Relaxed point defects in MgBeSi2Al2N6 (P21)

Each is one defect in a periodic cell, named by the atoms that it adds and removes. Nearby atoms may have rearranged, and its site needn't be the most stable one. Unless it was free, the lattice is the bulk crystal's, which may come from another functional.

One interstitial Na atom (Al16Be8Mg8N48NaSi16, charge +1), loosely relaxed in r2SCAN:
97
Lattice="0 9.7185 0 -4.6999 4.8593 -7.9186 -7.6259 4.8593 7.7962" pbc="T T T"
N -3.883 4.495 -5.897
N -3.883 9.372 -5.857
Mg -3.918 7.316 -5.798
Mg -3.886 12.123 -5.814
N -5.601 6.754 -4.851
Al -5.454 9.754 -4.892
Al -5.452 14.602 -4.901
N -5.602 11.623 -4.849
N -2.542 9.166 -3.165
Al -2.386 2.459 -3.099
N -2.532 4.32 -3.117
Al -5.443 7.319 -3.068
Al -2.384 7.308 -3.12
N -8.736 9.194 -3.082
N -5.294 9.19 -3.111
Al -5.435 12.172 -3.067
N -8.712 14.043 -3.086
N -5.283 14.044 -3.121
Al -8.551 7.327 -3.046
Al -8.546 12.18 -3.036
Si -10.176 9.729 -2.287
Si -10.118 14.604 -2.251
Si -3.904 4.888 -2.22
N -3.885 6.643 -2.231
Si -3.891 9.741 -2.243
N -10.126 11.5 -2.223
N -3.875 11.496 -2.234
Mg -6.997 14.574 -2.156
N -10.095 16.353 -2.222
N -7.001 6.931 -2.105
Mg -7.013 9.705 -2.143
N -6.994 11.78 -2.084
Be -10.609 12.335 -0.874
N -10.464 9.022 -0.724
Be -10.391 17.068 -0.722
Be -3.889 7.288 -0.555
N -3.85 9.117 -0.554
Be -3.847 12.164 -0.555
N -10.308 13.932 -0.647
N -3.878 4.273 -0.546
Si -0.926 2.46 -0.385
Si -6.867 7.29 -0.425
Si -0.931 7.279 -0.384
Si -6.762 12.187 -0.423
N -6.722 9.035 -0.251
N -0.838 4.198 -0.187
N -0.951 9.03 -0.221
N -6.797 13.928 -0.249
N -5.345 6.631 0.148
N -11.745 11.464 0.063
N -5.247 11.504 0.122
N -11.721 16.341 0.072
Si -11.806 9.659 0.212
Si -5.284 4.892 0.336
Si -5.218 9.761 0.324
Si -11.649 14.602 0.262
N -2.31 1.838 0.495
Be -2.305 4.866 0.513
N -8.231 6.652 0.472
N -2.319 6.677 0.51
Be -2.351 9.715 0.489
Na -9.731 10.651 0.514
Be -8.135 14.653 0.549
N -7.881 11.464 0.644
Be -7.705 9.811 0.74
N -5.286 4.484 2.017
N -5.288 9.393 2.026
Si -8.372 7.316 2.075
Mg -5.296 7.303 2.069
N -8.37 9.091 2.085
Mg -5.305 12.118 2.08
N -8.392 13.935 2.073
Si -2.294 2.458 2.182
N -2.299 4.214 2.176
Si -2.298 7.311 2.189
N -2.308 9.071 2.167
Si -8.279 12.195 2.171
Al -9.965 9.713 2.933
N -9.772 11.593 2.862
Al -9.954 14.623 2.874
Al -6.86 14.631 2.932
N -9.786 16.496 2.915
Al -3.807 4.889 3.049
N -7.016 6.773 3.008
Al -6.838 9.774 3.035
N -3.659 6.752 3.103
Al -3.791 9.762 3.061
N -6.985 11.629 3.141
N -3.645 11.618 3.1
N -6.775 9.167 4.748
N -6.815 14.077 4.683
Al -6.96 7.309 4.758
Al -6.927 12.214 4.858
Mg -8.531 14.563 5.646
N -8.528 6.921 5.721
Mg -8.497 9.705 5.684
N -8.533 11.778 5.724

One interstitial Na atom (Al16Be8Mg8N48NaSi16, charge -1), loosely relaxed in r2SCAN:
97
Lattice="0 9.7185 0 -4.6999 4.8593 -7.9186 -7.6259 4.8593 7.7962" pbc="T T T"
N -3.902 4.545 -5.996
N -3.91 9.382 -5.88
Mg -3.898 12.182 -5.876
Mg -3.945 7.338 -5.78
Al -5.448 14.61 -4.959
N -5.627 6.761 -4.86
Al -5.475 9.771 -4.906
N -5.62 11.64 -4.879
N -2.559 4.308 -3.159
N -8.753 9.247 -3.226
N -2.554 9.171 -3.166
N -5.302 14.036 -3.159
Al -2.402 2.445 -3.116
Al -5.457 7.327 -3.082
Al -2.38 7.309 -3.13
Al -8.55 7.41 -3.091
N -5.321 9.195 -3.119
Al -5.463 12.154 -3.083
N -8.708 13.993 -3.09
Al -8.566 12.116 -3.039
Si -3.925 4.879 -2.254
N -3.894 6.638 -2.252
Si -10.108 14.599 -2.277
Si -3.917 9.735 -2.241
N -10.132 11.502 -2.164
N -3.895 11.491 -2.245
Mg -7.014 14.565 -2.182
N -10.018 16.337 -2.22
N -7.008 6.919 -2.132
Mg -7.124 9.635 -2.097
N -7.002 11.74 -2.094
Si -10.129 9.671 -2.025
Be -10.645 12.385 -0.854
N -9.206 8.904 -0.727
N -10.347 13.973 -0.666
Be -9.622 17.061 -0.655
N -3.908 4.262 -0.583
N -3.864 9.127 -0.551
Si -6.856 7.281 -0.456
Be -3.881 7.277 -0.545
Be -3.87 12.152 -0.549
Si -0.971 2.531 -0.401
Si -0.937 7.297 -0.402
Si -6.818 12.141 -0.424
N -6.826 13.901 -0.277
N -0.889 4.268 -0.245
N -6.633 8.977 -0.23
N -1.073 9.04 -0.242
Si -11.881 9.748 0.014
N -5.361 6.592 0.135
N -5.286 11.496 0.135
N -11.831 11.618 0.108
N -11.764 16.38 0.069
Si -11.687 14.664 0.233
Si -5.313 4.859 0.308
Si -5.235 9.755 0.346
N -8.267 6.601 0.442
Be -8.061 9.509 0.379
N -2.363 1.875 0.464
Be -2.322 4.898 0.475
N -2.366 6.692 0.477
Be -2.42 9.712 0.456
Na -9.87 10.687 0.526
N -7.983 11.456 0.595
Be -8.124 14.601 0.569
N -5.3 4.462 1.979
Mg -5.331 7.303 2.049
N -5.271 9.382 2.039
N -2.305 4.226 2.131
Si -8.393 7.278 2.089
N -8.397 9.029 2.078
Mg -5.315 12.106 2.085
Si -8.291 12.158 2.142
N -8.383 13.917 2.104
Si -2.313 2.469 2.159
Si -2.321 7.332 2.157
N -2.323 9.086 2.157
Al -9.993 9.696 2.875
Al -6.874 9.754 2.943
N -9.789 11.585 2.859
Al -9.978 14.603 2.86
N -9.822 16.468 2.9
Al -3.818 4.916 2.987
N -7.032 6.714 3.014
Al -6.82 14.563 3.007
N -3.683 6.778 3.058
Al -3.795 9.753 3.076
N -6.996 11.61 3.131
N -3.648 11.61 3.079
N -6.764 9.168 4.697
Al -6.939 7.294 4.77
N -6.733 14.004 4.771
Al -6.885 12.166 4.897
Mg -8.498 9.706 5.617
Mg -8.487 14.548 5.629
N -8.541 6.935 5.707
N -8.538 11.763 5.705

One interstitial Na atom (Al16Be8Mg8N48NaSi16, charge -3), loosely relaxed in r2SCAN:
97
Lattice="0 9.7185 0 -4.6999 4.8593 -7.9186 -7.6259 4.8593 7.7962" pbc="T T T"
N -3.862 9.423 -5.874
Mg -3.858 11.993 -5.782
N -3.996 4.254 -5.741
Mg -4.003 7.41 -5.721
Al -5.427 9.757 -4.89
Al -5.459 14.54 -4.873
N -5.628 6.71 -4.824
N -5.61 11.59 -4.793
Al -2.316 7.282 -3.189
Al -2.307 2.474 -3.115
N -2.496 4.333 -3.138
Al -8.504 7.309 -3.087
Al -5.411 7.292 -3.052
N -2.453 9.149 -3.143
N -8.646 9.178 -3.117
N -5.206 9.158 -3.14
N -8.675 14.02 -3.137
N -5.258 14.034 -3.082
Al -8.488 12.152 -3.043
Al -5.413 12.169 -2.998
Si -10.117 9.706 -2.334
N -10.061 11.466 -2.277
N -3.806 11.48 -2.262
Si -10.077 14.588 -2.291
N -10.059 16.332 -2.312
Si -3.847 4.878 -2.238
N -3.829 6.639 -2.249
Si -3.804 9.719 -2.237
Mg -6.915 9.763 -2.171
Mg -6.985 14.525 -2.182
N -6.975 6.867 -2.131
N -6.972 11.818 -2.017
N -10.414 8.919 -0.852
Be -10.414 17.035 -0.829
Be -10.13 12.263 -0.706
N -10.225 13.998 -0.681
N -3.82 4.262 -0.558
Be -3.801 7.3 -0.56
N -3.736 9.108 -0.556
Be -3.823 12.129 -0.58
Si -6.764 7.287 -0.454
Si -0.798 2.457 -0.38
Si -0.824 7.375 -0.373
N -6.532 8.965 -0.409
N -6.766 14.023 -0.299
N -0.783 4.212 -0.229
N -0.741 9.088 -0.155
Si -6.92 12.216 -0.193
N -5.245 6.614 0.136
N -5.208 11.448 0.054
N -11.617 11.565 0.149
N -11.658 16.326 0.051
Na -8.542 9.427 0.202
N -8.714 11.825 0.197
Si -11.58 14.596 0.208
Si -5.244 4.88 0.302
Si -5.194 9.737 0.278
Si -11.319 9.761 0.438
N -2.218 1.838 0.485
Be -2.236 4.866 0.466
N -8.127 6.714 0.498
N -2.227 6.687 0.504
Be -2.188 9.704 0.473
Be -8.067 14.744 0.535
Be -9.856 11.196 1.092
Si -8 12.298 1.809
N -5.225 4.468 1.983
N -5.271 9.355 1.99
Mg -5.394 12.078 1.984
N -8.336 14.016 2.042
Mg -5.268 7.294 2.053
Si -2.282 2.432 2.156
N -2.244 4.192 2.155
Si -8.318 7.283 2.157
Si -2.258 7.304 2.184
N -2.305 9.054 2.175
N -8.375 8.952 2.351
Al -9.994 9.723 2.769
N -9.812 11.671 2.78
Al -9.892 14.556 2.881
Al -6.8 14.623 2.898
N -9.742 16.397 2.943
Al -3.761 4.867 3.015
N -6.932 6.73 3.043
Al -6.866 9.719 2.96
Al -3.803 9.754 3.015
N -3.667 11.618 3.037
N -3.624 6.729 3.078
N -7.063 11.543 3.099
N -6.744 14.031 4.618
N -6.712 9.156 4.723
Al -6.873 7.309 4.792
Al -6.914 12.18 4.779
Mg -8.443 9.717 5.622
N -8.449 6.906 5.73
N -8.487 11.797 5.726
Mg -8.407 14.533 5.709

One interstitial Na atom (Al16Be8Mg8N48NaSi16, charge -2, atomic moments summing to 0.5 μB), loosely relaxed in r2SCAN:
97
Lattice="0 9.7185 0 -4.6999 4.8593 -7.9186 -7.6259 4.8593 7.7962" pbc="T T T"
N -3.855 9.427 -5.874
N -3.922 4.327 -5.807
Mg -3.837 12.023 -5.791
Mg -4.036 7.429 -5.694
Al -5.422 9.773 -4.892
Al -5.432 14.547 -4.888
N -5.637 6.704 -4.815
N -5.585 11.614 -4.808
Al -2.336 7.271 -3.196
N -2.462 9.137 -3.157
Al -2.297 2.453 -3.093
N -2.491 4.314 -3.104
Al -8.504 7.31 -3.085
N -8.649 9.181 -3.103
N -5.208 9.161 -3.144
N -8.671 14.029 -3.138
N -5.238 14.029 -3.101
Al -5.417 7.293 -3.045
Al -8.479 12.162 -3.048
Al -5.403 12.167 -3.002
Si -10.115 9.719 -2.33
N -10.054 11.475 -2.279
N -3.802 11.473 -2.256
Si -10.074 14.595 -2.293
N -10.065 16.346 -2.302
Si -3.851 4.876 -2.22
N -3.835 6.634 -2.241
Si -3.808 9.714 -2.239
Mg -6.912 9.765 -2.169
Mg -6.971 14.53 -2.195
N -6.977 6.869 -2.128
N -6.966 11.822 -2.02
N -10.411 8.964 -0.811
Be -10.397 17.046 -0.814
Be -10.086 12.264 -0.723
N -10.221 13.993 -0.683
Be -3.809 7.297 -0.557
N -3.729 9.108 -0.551
Be -3.824 12.129 -0.58
N -3.819 4.259 -0.545
Si -6.766 7.291 -0.453
Si -0.783 2.444 -0.363
Si -0.84 7.333 -0.39
N -6.53 8.969 -0.407
N -6.763 14.027 -0.307
N -0.762 4.192 -0.21
N -0.771 9.07 -0.184
Si -6.895 12.22 -0.21
N -11.658 16.335 0.048
N -5.249 6.616 0.142
N -5.206 11.448 0.057
Na -8.531 9.447 0.203
N -11.586 11.5 0.185
N -8.736 11.797 0.202
Si -11.566 14.6 0.214
Si -5.246 4.884 0.31
Si -11.518 9.7 0.324
Si -5.194 9.735 0.283
N -2.204 1.829 0.493
Be -2.239 4.849 0.478
N -8.141 6.722 0.493
N -2.228 6.679 0.501
Be -2.233 9.7 0.463
Be -8.069 14.747 0.527
Be -9.913 11.255 1.102
Si -7.969 12.304 1.772
N -5.228 4.471 1.992
N -5.264 9.351 1.992
Mg -5.381 12.082 1.986
N -8.335 14.008 2.037
Mg -5.263 7.291 2.059
Si -2.284 2.431 2.165
N -2.241 4.193 2.162
Si -8.321 7.291 2.152
Si -2.251 7.306 2.182
N -2.284 9.057 2.165
N -8.389 8.967 2.335
N -9.875 11.619 2.775
Al -9.967 9.71 2.874
Al -9.889 14.564 2.875
Al -6.802 14.624 2.906
Al -3.76 4.867 3.024
N -6.938 6.736 3.043
Al -6.864 9.718 2.95
Al -3.792 9.755 3.013
N -3.669 11.62 3.04
N -9.74 16.407 2.952
N -3.611 6.729 3.08
N -7.075 11.544 3.079
N -6.742 14.025 4.632
N -6.713 9.166 4.72
Al -6.866 7.318 4.791
Al -6.918 12.17 4.765
Mg -8.433 9.705 5.643
N -8.497 11.787 5.712
Mg -8.426 14.526 5.668
N -8.429 6.892 5.751

One interstitial Na atom (Al16Be8Mg8N48NaSi16, atomic moments summing to 0.5 μB), loosely relaxed in r2SCAN:
97
Lattice="0 9.7185 0 -4.6999 4.8593 -7.9186 -7.6259 4.8593 7.7962" pbc="T T T"
N -3.884 4.465 -5.86
N -3.886 9.36 -5.858
Mg -3.89 7.291 -5.812
Mg -3.895 12.117 -5.799
N -5.592 6.752 -4.852
Al -5.455 9.74 -4.896
Al -5.447 14.599 -4.893
N -5.614 11.612 -4.84
N -2.557 9.146 -3.154
Al -2.423 2.452 -3.113
N -2.538 4.322 -3.132
Al -8.54 7.318 -3.062
Al -5.444 7.31 -3.069
Al -2.386 7.294 -3.1
N -8.73 9.176 -3.105
N -5.305 9.18 -3.111
Al -5.46 12.162 -3.057
N -8.706 14.043 -3.085
N -5.294 14.035 -3.11
Al -8.563 12.174 -3.037
Si -10.173 9.715 -2.312
N -10.121 11.475 -2.26
Si -3.903 4.878 -2.219
N -3.894 6.634 -2.218
Si -3.903 9.735 -2.241
N -3.907 11.488 -2.24
Si -10.107 14.619 -2.238
N -10.067 16.368 -2.207
N -7.001 6.924 -2.097
Mg -7.02 9.685 -2.14
N -7.016 11.762 -2.06
Mg -7.001 14.567 -2.145
Be -10.865 12.452 -1.005
N -10.384 9.047 -0.702
Be -10.312 17.076 -0.681
N -3.859 9.11 -0.555
N -10.223 13.987 -0.602
N -3.888 4.273 -0.542
Be -3.895 7.285 -0.547
Be -3.821 12.153 -0.545
Si -0.857 2.48 -0.443
Si -6.885 7.285 -0.413
Si -0.906 7.291 -0.365
Si -6.747 12.171 -0.398
N -0.836 4.233 -0.179
N -6.742 9.031 -0.238
N -0.888 9.034 -0.196
N -6.813 13.912 -0.242
Na -9.591 11.018 -0.082
N -11.749 11.433 0.098
N -5.225 11.499 0.127
N -11.695 16.36 0.086
N -5.362 6.627 0.164
Si -5.302 4.885 0.343
Si -11.719 9.675 0.252
Si -5.227 9.755 0.331
Si -11.628 14.62 0.261
N -2.285 1.851 0.474
Be -2.294 4.874 0.516
N -8.263 6.656 0.475
N -2.312 6.686 0.514
Be -2.301 9.735 0.489
Be -8.243 14.614 0.514
N -7.803 11.422 0.726
Be -7.768 9.774 0.767
N -5.3 4.481 2.025
N -5.284 9.386 2.029
Si -8.381 7.297 2.1
Mg -5.323 7.296 2.096
N -8.361 9.063 2.123
Mg -5.313 12.114 2.088
N -8.407 13.918 2.082
Si -2.278 2.455 2.156
N -2.302 4.213 2.173
Si -2.3 7.312 2.188
N -2.3 9.07 2.171
Si -8.28 12.178 2.205
Al -9.955 9.727 2.889
N -9.768 11.594 2.892
Al -9.965 14.604 2.887
N -9.806 16.473 2.914
Al -3.809 4.887 3.039
N -7.035 6.764 3.046
Al -6.833 9.784 3.033
Al -6.879 14.624 2.95
N -3.661 6.753 3.099
Al -3.786 9.758 3.059
N -3.634 11.612 3.083
N -6.977 11.634 3.173
N -6.762 9.211 4.745
N -6.825 14.047 4.701
Al -7.002 7.341 4.832
Al -6.92 12.193 4.891
N -8.617 6.854 5.689
Mg -8.493 9.698 5.683
N -8.534 11.775 5.747
Mg -8.542 14.543 5.665
